Relaxed structures from a DFT study of these cases:
- a 2-atom Ni cluster on bare cubic TaN(100), distorted
- a single Ni adatom on bare cubic TaN(100), distorted
- a 3-atom Ni cluster on bare cubic TaN(100), distorted
- a 4-atom Ni cluster on bare cubic TaN(100), distorted
- a 5-atom Ni cluster on bare cubic TaN(100), distorted
- a 6-atom Ni cluster on bare cubic TaN(100), distorted

They can include metastable forms and reference structures, such as a clean host or a free molecule. Learned potentials proposed many of the starting structures, and made any amorphous part.

A slab (N48NiTa48), relaxed in PBEsol with the first 32 atoms held:
97
Lattice="12.4087 0 0 0 12.4087 0 0 0 23.4" pbc="T T F"
N 0 0 2
N 3.102 0 2
N 6.204 0 2
N 9.307 0 2
Ta 1.551 1.551 2
Ta 4.653 1.551 2
Ta 7.755 1.551 2
Ta 10.858 1.551 2
N 0 3.102 2
N 3.102 3.102 2
N 6.204 3.102 2
N 9.307 3.102 2
Ta 1.551 4.653 2
Ta 4.653 4.653 2
Ta 7.755 4.653 2
Ta 10.858 4.653 2
N 0 6.204 2
N 3.102 6.204 2
N 6.204 6.204 2
N 9.307 6.204 2
Ta 1.551 7.755 2
Ta 4.653 7.755 2
Ta 7.755 7.755 2
Ta 10.858 7.755 2
N 0 9.306 2
N 3.102 9.306 2
N 6.204 9.306 2
N 9.307 9.306 2
Ta 1.551 10.858 2
Ta 4.653 10.858 2
Ta 7.755 10.858 2
Ta 10.858 10.858 2
Ta 0.136 0.003 4.148
N 4.659 1.381 4.112
N 10.874 1.394 4.147
N 1.546 1.713 4.119
N 7.738 1.729 4.108
Ta 6.037 3.102 4.143
Ta 12.251 3.103 4.128
N 1.546 4.491 4.119
N 7.738 4.475 4.108
N 4.659 4.823 4.112
N 10.873 4.81 4.147
Ta 0.136 6.201 4.147
N 4.664 7.589 4.112
N 10.86 7.586 4.109
N 1.538 7.929 4.12
N 7.74 7.924 4.117
Ta 6.038 9.306 4.143
Ta 12.258 9.306 4.145
N 1.538 10.684 4.12
N 7.74 10.689 4.117
N 4.664 11.024 4.112
N 10.86 11.026 4.11
Ta 9.194 0.011 4.195
Ta 3.224 3.102 4.183
Ta 9.444 3.102 4.21
Ta 2.986 6.209 4.199
Ta 6.348 6.205 4.152
Ta 9.194 6.193 4.195
Ta 3.221 9.306 4.183
Ta 9.418 9.306 4.191
Ta 2.986 12.404 4.199
Ta 6.348 12.407 4.152
Ta 1.646 1.452 6.228
Ta 4.587 1.518 6.202
Ta 7.784 1.499 6.198
N 0.143 3.1 6.227
Ta 4.587 4.686 6.202
Ta 7.783 4.705 6.198
Ta 1.645 4.75 6.228
Ta 1.63 7.699 6.21
Ta 4.601 7.739 6.203
Ta 7.819 7.716 6.207
Ta 10.8 7.786 6.199
Ta 10.8 10.827 6.199
Ta 1.63 10.913 6.21
Ta 4.601 10.873 6.202
Ta 7.82 10.898 6.207
Ta 10.718 1.547 6.3
Ta 10.717 4.66 6.301
N 6.169 3.102 6.383
N 0.001 6.218 6.4
N -0.001 9.306 6.395
N 6.2 9.306 6.39
N 0.002 12.395 6.4
N 3.102 3.102 6.515
N 9.188 3.102 6.517
N 6.209 6.219 6.459
N 3.096 9.306 6.549
N 6.209 12.394 6.459
N 9.318 6.215 6.627
N 9.276 9.307 6.583
N 9.319 12.399 6.627
N 3.146 6.232 6.681
N 3.147 12.38 6.681
Ni 11.953 3.108 7.91

A slab (N48NiTa48), relaxed in PBEsol with the first 32 atoms held:
97
Lattice="12.4087 0 0 0 12.4087 0 0 0 23.4" pbc="T T F"
N 0 0 2
N 3.102 0 2
N 6.204 0 2
N 9.307 0 2
Ta 1.551 1.551 2
Ta 4.653 1.551 2
Ta 7.755 1.551 2
Ta 10.858 1.551 2
N 0 3.102 2
N 3.102 3.102 2
N 6.204 3.102 2
N 9.307 3.102 2
Ta 1.551 4.653 2
Ta 4.653 4.653 2
Ta 7.755 4.653 2
Ta 10.858 4.653 2
N 0 6.204 2
N 3.102 6.204 2
N 6.204 6.204 2
N 9.307 6.204 2
Ta 1.551 7.755 2
Ta 4.653 7.755 2
Ta 7.755 7.755 2
Ta 10.858 7.755 2
N 0 9.306 2
N 3.102 9.306 2
N 6.204 9.306 2
N 9.307 9.306 2
Ta 1.551 10.858 2
Ta 4.653 10.858 2
Ta 7.755 10.858 2
Ta 10.858 10.858 2
Ta 2.952 0.002 4.139
N 4.642 1.38 4.113
N 10.852 1.378 4.11
N 1.569 1.724 4.121
N 7.777 1.726 4.124
Ta 3.274 3.102 4.14
Ta 9.467 3.103 4.137
N 1.569 4.481 4.122
N 7.775 4.477 4.123
N 4.641 4.823 4.113
N 10.853 4.828 4.111
Ta 2.952 6.202 4.139
Ta 9.159 6.208 4.136
N 4.644 7.58 4.111
N 1.572 7.936 4.108
N 7.764 7.921 4.12
Ta 3.272 9.306 4.136
Ta 9.471 9.309 4.117
N 1.571 10.677 4.108
N 7.763 10.69 4.123
N 4.645 11.031 4.111
Ta 9.161 12.401 4.138
Ta 6.322 0.001 4.206
Ta 6.094 3.101 4.196
Ta 12.302 3.103 4.205
Ta 0.112 6.218 4.203
Ta 6.32 6.2 4.205
N 10.838 7.595 4.152
Ta 6.085 9.306 4.193
Ta 12.271 9.307 4.226
N 10.841 11.018 4.153
Ta 0.114 12.397 4.202
Ta 1.475 1.516 6.207
Ta 4.715 1.546 6.201
Ta 7.661 1.501 6.212
Ta 10.922 1.592 6.197
Ta 10.92 4.617 6.197
Ta 1.472 4.692 6.208
Ta 4.714 4.656 6.201
Ta 7.66 4.701 6.212
Ta 1.516 7.697 6.196
Ta 4.73 7.737 6.198
Ta 7.651 7.654 6.228
N 9.176 9.293 6.213
Ta 1.518 10.916 6.196
Ta 4.734 10.873 6.199
Ta 7.658 10.952 6.233
Ta 11.001 7.77 6.298
Ta 11.005 10.856 6.307
N 3.096 0.016 6.43
N 9.303 0.018 6.373
N 3.11 3.101 6.384
N 9.312 3.103 6.387
N 3.095 6.188 6.43
N 9.3 6.188 6.375
N 3.141 9.307 6.375
N 0.129 9.308 6.532
N 6.216 9.304 6.534
N 12.391 0.014 6.624
N 0.034 3.104 6.605
N 6.215 3.1 6.578
N 12.387 6.197 6.625
N 6.156 0.025 6.683
N 6.152 6.175 6.683
Ni 9.736 9.342 7.908

A slab (N48NiTa48), relaxed in PBEsol with the first 32 atoms held:
97
Lattice="12.4087 0 0 0 12.4087 0 0 0 23.4" pbc="T T F"
N 0 0 2
N 3.102 0 2
N 6.204 0 2
N 9.307 0 2
Ta 1.551 1.551 2
Ta 4.653 1.551 2
Ta 7.755 1.551 2
Ta 10.858 1.551 2
N 0 3.102 2
N 3.102 3.102 2
N 6.204 3.102 2
N 9.307 3.102 2
Ta 1.551 4.653 2
Ta 4.653 4.653 2
Ta 7.755 4.653 2
Ta 10.858 4.653 2
N 0 6.204 2
N 3.102 6.204 2
N 6.204 6.204 2
N 9.307 6.204 2
Ta 1.551 7.755 2
Ta 4.653 7.755 2
Ta 7.755 7.755 2
Ta 10.858 7.755 2
N 0 9.306 2
N 3.102 9.306 2
N 6.204 9.306 2
N 9.307 9.306 2
Ta 1.551 10.858 2
Ta 4.653 10.858 2
Ta 7.755 10.858 2
Ta 10.858 10.858 2
Ta 2.957 0.005 4.137
N 10.848 1.377 4.111
N 1.56 1.717 4.121
N 7.776 1.732 4.108
Ta 3.266 3.102 4.118
Ta 9.478 3.102 4.137
N 1.559 4.486 4.122
N 7.776 4.473 4.108
N 10.849 4.827 4.111
Ta 2.957 6.198 4.138
Ta 9.156 6.207 4.139
N 4.648 7.582 4.111
N 10.847 7.585 4.113
N 1.572 7.931 4.124
N 7.774 7.928 4.122
Ta 3.263 9.307 4.137
Ta 9.479 9.306 4.14
N 1.571 10.682 4.124
N 7.774 10.685 4.122
N 4.649 11.031 4.11
N 10.845 11.028 4.113
Ta 9.156 12.407 4.139
Ta 6.318 0.013 4.203
N 4.636 1.391 4.152
Ta 6.067 3.102 4.226
Ta 12.29 3.102 4.192
N 4.636 4.813 4.152
Ta 0.117 6.207 4.205
Ta 6.317 6.192 4.202
Ta 6.098 9.306 4.205
Ta 12.298 9.306 4.196
Ta 0.116 12.405 4.205
Ta 1.449 1.452 6.23
Ta 7.722 1.492 6.196
Ta 10.937 1.531 6.199
N 2.969 3.098 6.213
Ta 7.72 4.712 6.196
Ta 10.937 4.671 6.199
Ta 1.45 4.75 6.231
Ta 1.457 7.704 6.212
Ta 7.678 7.718 6.208
Ta 10.92 7.749 6.201
Ta 4.718 7.792 6.197
Ta 4.716 10.819 6.197
Ta 1.456 10.908 6.213
Ta 7.677 10.896 6.208
Ta 10.92 10.865 6.201
Ta 4.799 1.559 6.301
Ta 4.799 4.649 6.304
N 9.346 3.102 6.374
N 3.098 6.22 6.375
N 9.3 6.22 6.431
N 3.108 9.306 6.387
N 9.315 9.306 6.383
N 3.097 12.392 6.376
N 9.3 12.392 6.432
N 0.011 3.102 6.533
N 6.334 3.102 6.531
N 6.186 6.216 6.627
N 0.011 9.306 6.575
N 6.239 9.307 6.604
N 6.185 12.399 6.625
N 12.36 6.231 6.686
N 12.359 12.381 6.689
Ni 3.536 3.112 7.907

A slab (N48NiTa48), relaxed in r2SCAN+rVV10 with the first 32 atoms held:
97
Lattice="12.4087 0 0 0 12.4087 0 0 0 23.4" pbc="T T F"
N 0 0 2
N 3.102 0 2
N 6.204 0 2
N 9.307 0 2
Ta 1.551 1.551 2
Ta 4.653 1.551 2
Ta 7.755 1.551 2
Ta 10.858 1.551 2
N 0 3.102 2
N 3.102 3.102 2
N 6.204 3.102 2
N 9.307 3.102 2
Ta 1.551 4.653 2
Ta 4.653 4.653 2
Ta 7.755 4.653 2
Ta 10.858 4.653 2
N 0 6.204 2
N 3.102 6.204 2
N 6.204 6.204 2
N 9.307 6.204 2
Ta 1.551 7.755 2
Ta 4.653 7.755 2
Ta 7.755 7.755 2
Ta 10.858 7.755 2
N 0 9.306 2
N 3.102 9.306 2
N 6.204 9.306 2
N 9.307 9.306 2
Ta 1.551 10.858 2
Ta 4.653 10.858 2
Ta 7.755 10.858 2
Ta 10.858 10.858 2
Ta 2.901 0.009 4.147
N 4.62 1.378 4.13
N 1.579 1.748 4.106
N 7.78 1.727 4.124
Ta 3.322 3.116 4.132
Ta 9.468 3.109 4.117
N 1.575 4.474 4.118
N 4.622 4.845 4.141
N 10.847 4.844 4.125
Ta 2.906 6.211 4.147
Ta 9.159 6.232 4.115
N 4.632 7.567 4.112
N 7.76 7.941 4.136
N 1.599 7.953 4.111
Ta 3.314 9.311 4.148
Ta 9.459 9.31 4.121
N 1.597 10.674 4.127
N 10.853 11.028 4.137
N 4.623 11.059 4.101
Ta 9.156 12.396 4.115
Ta 6.304 0.008 4.239
N 10.844 1.375 4.152
Ta 6.052 3.11 4.22
Ta 12.306 3.105 4.238
N 7.784 4.492 4.15
Ta 0.145 6.22 4.211
Ta 6.306 6.198 4.245
N 10.856 7.596 4.161
Ta 6.071 9.314 4.222
Ta 12.326 9.309 4.248
N 7.765 10.685 4.163
Ta 0.141 12.407 4.214
Ta 7.673 1.438 6.22
Ta 1.434 1.505 6.221
Ta 10.958 1.619 6.225
N 2.992 3.098 6.218
Ta 10.96 4.566 6.21
Ta 1.437 4.689 6.226
Ta 7.679 4.752 6.23
Ta 4.734 7.744 6.215
Ta 7.652 7.666 6.228
Ta 1.443 7.784 6.219
Ta 10.961 7.84 6.243
Ta 1.446 10.819 6.229
Ta 10.964 10.758 6.23
Ta 4.743 10.877 6.21
Ta 7.652 10.935 6.244
Ta 4.814 1.498 6.319
Ta 4.816 4.693 6.32
N 9.331 3.1 6.362
N 3.077 6.216 6.361
N 9.315 6.215 6.371
N 3.132 9.309 6.393
N 9.304 9.306 6.371
N 3.078 12.394 6.357
N 9.313 12.396 6.37
N 6.333 3.099 6.513
N 12.349 6.228 6.615
N 6.246 9.305 6.596
N 12.348 12.375 6.619
N 0.053 3.098 6.701
N 6.177 6.225 6.79
N 0.035 9.303 6.827
N 6.183 12.388 6.811
Ni 3.624 3.097 7.927

A slab (N48NiTa48), relaxed in RPBE with the first 32 atoms held:
97
Lattice="12.4087 0 0 0 12.4087 0 0 0 23.4" pbc="T T F"
N 0 0 2
N 3.102 0 2
N 6.204 0 2
N 9.307 0 2
Ta 1.551 1.551 2
Ta 4.653 1.551 2
Ta 7.755 1.551 2
Ta 10.858 1.551 2
N 0 3.102 2
N 3.102 3.102 2
N 6.204 3.102 2
N 9.307 3.102 2
Ta 1.551 4.653 2
Ta 4.653 4.653 2
Ta 7.755 4.653 2
Ta 10.858 4.653 2
N 0 6.204 2
N 3.102 6.204 2
N 6.204 6.204 2
N 9.307 6.204 2
Ta 1.551 7.755 2
Ta 4.653 7.755 2
Ta 7.755 7.755 2
Ta 10.858 7.755 2
N 0 9.306 2
N 3.102 9.306 2
N 6.204 9.306 2
N 9.307 9.306 2
Ta 1.551 10.858 2
Ta 4.653 10.858 2
Ta 7.755 10.858 2
Ta 10.858 10.858 2
N 10.834 1.392 4.149
N 10.834 4.812 4.148
N 4.642 7.592 4.149
N 10.835 7.601 4.149
N 4.642 11.02 4.149
N 10.835 11.012 4.148
Ta 2.962 0.005 4.185
N 4.634 1.399 4.188
N 1.561 1.71 4.188
N 7.77 1.722 4.164
Ta 3.255 3.102 4.165
Ta 9.469 3.102 4.193
Ta 12.296 3.102 4.245
N 1.561 4.494 4.188
N 7.77 4.481 4.164
N 4.634 4.805 4.188
Ta 2.963 6.199 4.185
Ta 9.157 6.209 4.196
N 1.571 7.922 4.185
N 7.769 7.923 4.187
Ta 3.26 9.306 4.193
Ta 9.468 9.307 4.198
N 1.572 10.691 4.185
N 7.769 10.689 4.186
Ta 9.157 12.403 4.197
Ta 0.087 -0.001 4.263
Ta 6.294 0.008 4.269
Ta 6.074 3.102 4.285
Ta 0.087 6.205 4.263
Ta 6.294 6.195 4.27
Ta 6.101 9.306 4.272
Ta 12.302 9.307 4.25
Ta 7.689 1.47 6.309
Ta 10.949 1.474 6.305
N 3.008 3.102 6.296
Ta 7.689 4.733 6.309
Ta 10.949 4.728 6.304
Ta 1.433 7.671 6.328
Ta 7.661 7.698 6.328
Ta 10.941 7.692 6.307
Ta 4.728 7.753 6.3
Ta 1.432 10.941 6.328
Ta 4.729 10.859 6.3
Ta 7.662 10.914 6.327
Ta 10.94 10.921 6.307
Ta 1.427 1.436 6.359
Ta 4.776 1.519 6.401
N 9.334 3.102 6.418
Ta 4.775 4.685 6.401
Ta 1.427 4.766 6.359
N 9.316 9.306 6.435
N 3.092 6.219 6.491
N 3.114 9.306 6.452
N 3.092 12.393 6.491
N 6.301 3.102 6.645
N 12.404 3.101 6.63
N 9.292 6.216 6.56
N 9.292 12.396 6.561
N 0.009 9.306 6.669
N 6.23 9.306 6.739
N 6.188 6.216 6.9
N 6.188 12.396 6.9
N 12.372 6.225 7.012
N 12.372 12.387 7.013
Ni 3.437 3.101 8.074

A slab (N48Ni2Ta48), relaxed in PBEsol with the first 32 atoms held:
98
Lattice="12.4087 0 0 0 12.4087 0 0 0 23.4" pbc="T T F"
N 0 0 2
N 3.102 0 2
N 6.204 0 2
N 9.307 0 2
Ta 1.551 1.551 2
Ta 4.653 1.551 2
Ta 7.755 1.551 2
Ta 10.858 1.551 2
N 0 3.102 2
N 3.102 3.102 2
N 6.204 3.102 2
N 9.307 3.102 2
Ta 1.551 4.653 2
Ta 4.653 4.653 2
Ta 7.755 4.653 2
Ta 10.858 4.653 2
N 0 6.204 2
N 3.102 6.204 2
N 6.204 6.204 2
N 9.307 6.204 2
Ta 1.551 7.755 2
Ta 4.653 7.755 2
Ta 7.755 7.755 2
Ta 10.858 7.755 2
N 0 9.306 2
N 3.102 9.306 2
N 6.204 9.306 2
N 9.307 9.306 2
Ta 1.551 10.858 2
Ta 4.653 10.858 2
Ta 7.755 10.858 2
Ta 10.858 10.858 2
Ta 2.946 0 4.148
Ta 6.359 -0.001 4.132
Ta 9.144 0 4.135
N 4.643 1.381 4.117
N 10.854 1.386 4.123
N 1.557 1.716 4.11
N 1.558 4.49 4.112
N 7.76 4.484 4.106
N 4.638 4.822 4.12
N 10.836 4.822 4.115
Ta 2.94 6.204 4.138
Ta 9.15 6.204 4.137
N 4.639 7.587 4.119
N 10.836 7.587 4.115
N 1.558 7.919 4.112
N 7.76 7.924 4.105
N 1.557 10.692 4.11
N 4.643 11.027 4.118
N 10.854 11.022 4.123
Ta 0.121 -0.001 4.171
N 7.758 1.705 4.161
Ta 3.238 3.102 4.165
Ta 6.086 3.09 4.207
Ta 9.436 3.09 4.165
Ta 12.292 3.103 4.192
Ta 0.118 6.204 4.169
Ta 6.323 6.204 4.179
Ta 3.238 9.306 4.165
Ta 6.085 9.319 4.207
Ta 9.436 9.318 4.165
Ta 12.291 9.305 4.192
N 7.759 10.703 4.161
N 9.464 0.001 6.211
Ta 1.492 1.591 6.2
Ta 4.664 1.648 6.228
Ta 10.952 1.629 6.236
Ta 1.49 4.63 6.201
Ta 4.697 4.607 6.211
Ta 10.919 4.588 6.21
Ta 7.695 4.676 6.198
Ta 7.695 7.731 6.197
Ta 1.49 7.779 6.201
Ta 4.697 7.801 6.211
Ta 10.92 7.82 6.209
Ta 1.492 10.818 6.2
Ta 4.666 10.761 6.229
Ta 10.952 10.78 6.236
N 6.06 0.001 6.271
Ta 7.694 1.677 6.34
Ta 7.695 10.73 6.341
N 3.067 0 6.375
N 3.088 6.204 6.388
N 9.298 6.204 6.394
N 0.015 0 6.508
N 3.082 3.133 6.496
N 9.311 3.122 6.453
N 6.171 6.204 6.549
N 12.385 6.204 6.52
N 3.082 9.276 6.495
N 9.311 9.286 6.452
N 6.202 3.144 6.624
N 6.203 9.263 6.623
N 0.035 3.129 6.691
N 0.035 9.28 6.69
Ni 8.91 12.406 7.926
Ni 6.597 12.405 8.001

A slab (N48Ni2Ta48), relaxed in PBEsol with the first 32 atoms held:
98
Lattice="12.4087 0 0 0 12.4087 0 0 0 23.4" pbc="T T F"
N 0 0 2
N 3.102 0 2
N 6.204 0 2
N 9.307 0 2
Ta 1.551 1.551 2
Ta 4.653 1.551 2
Ta 7.755 1.551 2
Ta 10.858 1.551 2
N 0 3.102 2
N 3.102 3.102 2
N 6.204 3.102 2
N 9.307 3.102 2
Ta 1.551 4.653 2
Ta 4.653 4.653 2
Ta 7.755 4.653 2
Ta 10.858 4.653 2
N 0 6.204 2
N 3.102 6.204 2
N 6.204 6.204 2
N 9.307 6.204 2
Ta 1.551 7.755 2
Ta 4.653 7.755 2
Ta 7.755 7.755 2
Ta 10.858 7.755 2
N 0 9.306 2
N 3.102 9.306 2
N 6.204 9.306 2
N 9.307 9.306 2
Ta 1.551 10.858 2
Ta 4.653 10.858 2
Ta 7.755 10.858 2
Ta 10.858 10.858 2
Ta 2.962 0.001 4.146
N 4.656 1.382 4.108
N 10.845 1.383 4.11
N 1.56 1.726 4.115
N 7.769 1.712 4.119
Ta 3.25 3.102 4.139
Ta 9.463 3.102 4.135
N 1.56 4.478 4.115
N 7.769 4.493 4.119
N 4.656 4.821 4.108
N 10.845 4.821 4.109
Ta 2.962 6.204 4.146
N 4.642 7.592 4.137
N 10.863 7.592 4.119
N 7.772 7.934 4.11
Ta 3.251 9.306 4.107
Ta 9.471 9.306 4.142
N 7.772 10.679 4.11
N 4.642 11.021 4.136
N 10.861 11.021 4.119
Ta 6.092 3.102 4.189
Ta 12.278 3.102 4.174
Ta 0.121 6.207 4.214
Ta 6.321 6.217 4.2
Ta 9.167 6.212 4.163
N 1.563 7.909 4.16
Ta 6.083 9.306 4.187
Ta 12.293 9.307 4.153
N 1.564 10.704 4.16
Ta 0.12 12.405 4.214
Ta 6.321 12.395 4.2
Ta 9.167 12.401 4.163
Ta 1.485 1.508 6.204
Ta 7.694 1.516 6.212
Ta 10.909 1.536 6.201
Ta 4.715 1.576 6.197
Ta 4.714 4.628 6.197
Ta 1.485 4.695 6.204
Ta 7.695 4.689 6.212
Ta 10.909 4.668 6.2
Ta 7.704 7.71 6.203
Ta 10.875 7.679 6.223
N 3.186 9.307 6.211
Ta 7.704 10.902 6.203
Ta 10.876 10.935 6.224
Ta 1.498 7.614 6.324
Ta 4.772 7.773 6.256
N 12.293 9.307 6.338
Ta 4.773 10.84 6.256
Ta 1.497 10.998 6.323
N 3.115 0.019 6.408
N 3.105 3.102 6.402
N 9.317 3.102 6.39
N 3.115 6.185 6.408
N 9.319 9.306 6.371
N 9.278 0.031 6.49
N 0.005 3.102 6.538
N 9.279 6.174 6.491
N 6.193 0.022 6.634
N 12.372 0.04 6.642
N 6.231 3.102 6.576
N 6.193 6.182 6.633
N 12.373 6.164 6.64
N 6.279 9.306 6.567
Ni 0.524 9.304 8.035
Ni 2.849 9.304 7.96

A slab (N48Ni2Ta48), relaxed in PBEsol with the first 32 atoms held:
98
Lattice="12.4087 0 0 0 12.4087 0 0 0 23.4" pbc="T T F"
N 0 0 2
N 3.102 0 2
N 6.204 0 2
N 9.307 0 2
Ta 1.551 1.551 2
Ta 4.653 1.551 2
Ta 7.755 1.551 2
Ta 10.858 1.551 2
N 0 3.102 2
N 3.102 3.102 2
N 6.204 3.102 2
N 9.307 3.102 2
Ta 1.551 4.653 2
Ta 4.653 4.653 2
Ta 7.755 4.653 2
Ta 10.858 4.653 2
N 0 6.204 2
N 3.102 6.204 2
N 6.204 6.204 2
N 9.307 6.204 2
Ta 1.551 7.755 2
Ta 4.653 7.755 2
Ta 7.755 7.755 2
Ta 10.858 7.755 2
N 0 9.306 2
N 3.102 9.306 2
N 6.204 9.306 2
N 9.307 9.306 2
Ta 1.551 10.858 2
Ta 4.653 10.858 2
Ta 7.755 10.858 2
Ta 10.858 10.858 2
Ta 9.147 0.005 4.14
N 4.627 1.383 4.143
N 10.851 1.378 4.115
N 1.556 1.714 4.117
N 7.764 1.73 4.11
Ta 3.261 3.12 4.12
Ta 9.463 3.099 4.138
N 7.766 4.475 4.106
N 10.848 4.832 4.106
Ta 2.943 6.187 4.12
Ta 9.15 6.208 4.137
N 4.649 7.593 4.117
N 10.849 7.577 4.11
N 1.577 7.924 4.143
N 7.762 7.929 4.115
Ta 3.262 9.312 4.133
Ta 9.466 9.302 4.14
N 1.557 10.678 4.116
N 7.774 10.691 4.119
N 4.647 11.038 4.116
N 10.84 11.024 4.119
Ta 2.942 12.403 4.134
Ta 6.315 0.011 4.203
Ta 6.067 3.101 4.215
Ta 12.292 3.108 4.2
N 1.556 4.486 4.168
N 4.648 4.821 4.17
Ta 0.137 6.207 4.214
Ta 6.321 6.199 4.2
Ta 6.091 9.316 4.204
Ta 12.298 9.296 4.203
Ta 0.114 12.4 4.205
Ta 1.457 1.441 6.222
Ta 7.715 1.531 6.198
Ta 10.918 1.549 6.201
N 3.048 2.971 6.22
Ta 10.889 4.625 6.193
Ta 7.725 4.682 6.193
N 3.156 6.336 6.221
Ta 7.696 7.759 6.201
Ta 10.899 7.776 6.198
Ta 4.748 7.866 6.222
Ta 4.732 10.834 6.202
Ta 10.917 10.828 6.206
Ta 1.473 10.882 6.202
Ta 7.697 10.887 6.205
Ta 4.77 1.599 6.262
Ta 4.818 4.636 6.329
Ta 1.387 4.67 6.329
Ta 1.436 7.709 6.261
N 9.324 3.092 6.42
N 9.29 6.215 6.419
N 3.108 9.332 6.383
N 9.309 9.311 6.421
N 3.096 12.383 6.382
N 9.304 12.405 6.42
N 6.201 0.006 6.607
N 0.001 3.077 6.553
N 6.301 3.099 6.583
N 6.204 6.23 6.553
N 12.313 6.208 6.582
N 0.004 9.301 6.608
N 6.264 9.345 6.641
N 12.349 12.37 6.641
Ni 3.227 3.492 7.935
Ni 2.978 5.813 7.935

A slab (N48Ni2Ta48, net moment 0.3 μB), relaxed in r2SCAN+rVV10 with the first 32 atoms held:
98
Lattice="12.4087 0 0 0 12.4087 0 0 0 23.4" pbc="T T F"
N 0 0 2
N 3.102 0 2
N 6.204 0 2
N 9.307 0 2
Ta 1.551 1.551 2
Ta 4.653 1.551 2
Ta 7.755 1.551 2
Ta 10.858 1.551 2
N 0 3.102 2
N 3.102 3.102 2
N 6.204 3.102 2
N 9.307 3.102 2
Ta 1.551 4.653 2
Ta 4.653 4.653 2
Ta 7.755 4.653 2
Ta 10.858 4.653 2
N 0 6.204 2
N 3.102 6.204 2
N 6.204 6.204 2
N 9.307 6.204 2
Ta 1.551 7.755 2
Ta 4.653 7.755 2
Ta 7.755 7.755 2
Ta 10.858 7.755 2
N 0 9.306 2
N 3.102 9.306 2
N 6.204 9.306 2
N 9.307 9.306 2
Ta 1.551 10.858 2
Ta 4.653 10.858 2
Ta 7.755 10.858 2
Ta 10.858 10.858 2
Ta 2.937 0.008 4.116
Ta 9.101 0.018 4.134
N 10.828 1.368 4.139
N 1.547 1.726 4.128
N 7.763 1.758 4.103
Ta 3.263 3.129 4.119
Ta 9.494 3.109 4.133
N 7.775 4.469 4.13
N 10.837 4.856 4.104
Ta 2.942 6.187 4.114
Ta 9.118 6.218 4.135
N 4.654 7.598 4.14
N 10.847 7.567 4.137
N 7.776 7.957 4.106
Ta 3.267 9.313 4.115
Ta 9.508 9.302 4.135
N 7.802 10.68 4.14
N 10.807 11.05 4.112
N 4.637 11.051 4.134
Ta 6.325 0.013 4.217
N 4.623 1.391 4.186
Ta 12.274 3.108 4.217
N 1.549 4.488 4.164
N 4.652 4.833 4.168
Ta 6.335 6.206 4.214
N 1.579 7.933 4.167
Ta 6.101 9.327 4.243
Ta 12.291 9.301 4.215
N 1.564 10.685 4.152
Ta 0.098 12.403 4.243
Ta 6.064 3.11 4.272
Ta 0.135 6.215 4.27
Ta 1.419 1.406 6.241
Ta 7.699 1.544 6.195
Ta 10.935 1.504 6.224
N 3.006 2.991 6.217
Ta 10.902 4.617 6.196
Ta 7.712 4.667 6.211
N 3.195 6.308 6.213
Ta 7.678 7.78 6.203
Ta 10.91 7.753 6.22
Ta 4.777 7.893 6.25
Ta 4.765 10.787 6.224
Ta 10.946 10.834 6.207
Ta 1.444 10.915 6.234
Ta 7.675 10.853 6.223
Ta 4.784 1.66 6.309
Ta 4.831 4.614 6.343
Ta 1.371 4.693 6.338
Ta 1.416 7.636 6.308
N 9.337 3.083 6.407
N 9.271 6.217 6.409
N 3.114 9.333 6.352
N 9.325 9.313 6.409
N 3.088 12.384 6.352
N 9.288 12.399 6.4
N 6.173 0.02 6.604
N 0.006 3.072 6.578
N 6.198 6.227 6.576
N 0.033 9.276 6.613
N 6.343 3.103 6.687
N 12.265 6.192 6.683
N 6.283 9.341 6.775
N 12.331 12.361 6.776
Ni 3.252 3.49 7.95
Ni 2.947 5.83 7.953

A slab (N48Ni2Ta48), relaxed in RPBE with the first 32 atoms held:
98
Lattice="12.4087 0 0 0 12.4087 0 0 0 23.4" pbc="T T F"
N 0 0 2
N 3.102 0 2
N 6.204 0 2
N 9.307 0 2
Ta 1.551 1.551 2
Ta 4.653 1.551 2
Ta 7.755 1.551 2
Ta 10.858 1.551 2
N 0 3.102 2
N 3.102 3.102 2
N 6.204 3.102 2
N 9.307 3.102 2
Ta 1.551 4.653 2
Ta 4.653 4.653 2
Ta 7.755 4.653 2
Ta 10.858 4.653 2
N 0 6.204 2
N 3.102 6.204 2
N 6.204 6.204 2
N 9.307 6.204 2
Ta 1.551 7.755 2
Ta 4.653 7.755 2
Ta 7.755 7.755 2
Ta 10.858 7.755 2
N 0 9.306 2
N 3.102 9.306 2
N 6.204 9.306 2
N 9.307 9.306 2
Ta 1.551 10.858 2
Ta 4.653 10.858 2
Ta 7.755 10.858 2
Ta 10.858 10.858 2
Ta 2.928 0.004 4.194
N 4.617 1.391 4.179
N 10.857 1.388 4.182
N 1.562 1.724 4.172
N 7.767 1.7 4.17
Ta 3.272 3.115 4.165
Ta 6.073 3.096 4.249
Ta 9.441 3.091 4.172
N 1.561 4.489 4.218
N 7.768 4.49 4.158
N 4.644 4.817 4.218
N 10.846 4.816 4.158
Ta 0.132 6.21 4.248
Ta 2.933 6.191 4.166
Ta 9.173 6.215 4.171
N 4.643 7.582 4.17
N 10.847 7.607 4.17
N 1.588 7.915 4.178
N 7.756 7.918 4.181
Ta 3.276 9.302 4.195
Ta 9.431 9.317 4.17
N 1.582 10.687 4.153
N 7.755 10.708 4.191
N 4.623 11.028 4.153
N 10.858 11.007 4.19
Ta 9.182 12.398 4.17
Ta 6.281 0.004 4.279
Ta 12.319 3.106 4.294
Ta 6.295 6.199 4.295
Ta 6.083 9.31 4.27
Ta 12.332 9.303 4.277
Ta 0.121 12.405 4.27
Ta 1.465 1.506 6.338
Ta 7.659 1.466 6.313
Ta 10.928 1.599 6.315
N 3.105 3.009 6.321
Ta 10.921 4.575 6.296
Ta 7.693 4.729 6.296
N 3.1 6.298 6.318
Ta 7.686 7.707 6.314
Ta 4.739 7.802 6.336
Ta 10.955 7.841 6.313
Ta 1.462 10.816 6.312
Ta 10.96 10.775 6.335
Ta 4.742 10.897 6.312
Ta 7.654 10.939 6.335
Ta 4.762 1.48 6.357
Ta 1.412 4.617 6.44
Ta 4.792 4.687 6.439
Ta 1.442 7.828 6.356
N 9.295 3.092 6.478
N 9.319 6.213 6.478
N 3.13 9.329 6.502
N 9.303 9.31 6.479
N 3.075 12.386 6.501
N 9.311 12.404 6.479
N 6.257 3.095 6.647
N 12.357 6.211 6.645
N 6.254 9.33 6.749
N 12.36 12.385 6.749
N -0.001 3.068 6.813
N 6.206 6.237 6.809
N 0.002 9.319 6.981
N 6.203 12.396 6.978
Ni 3.191 3.456 8.126
Ni 3.014 5.854 8.121
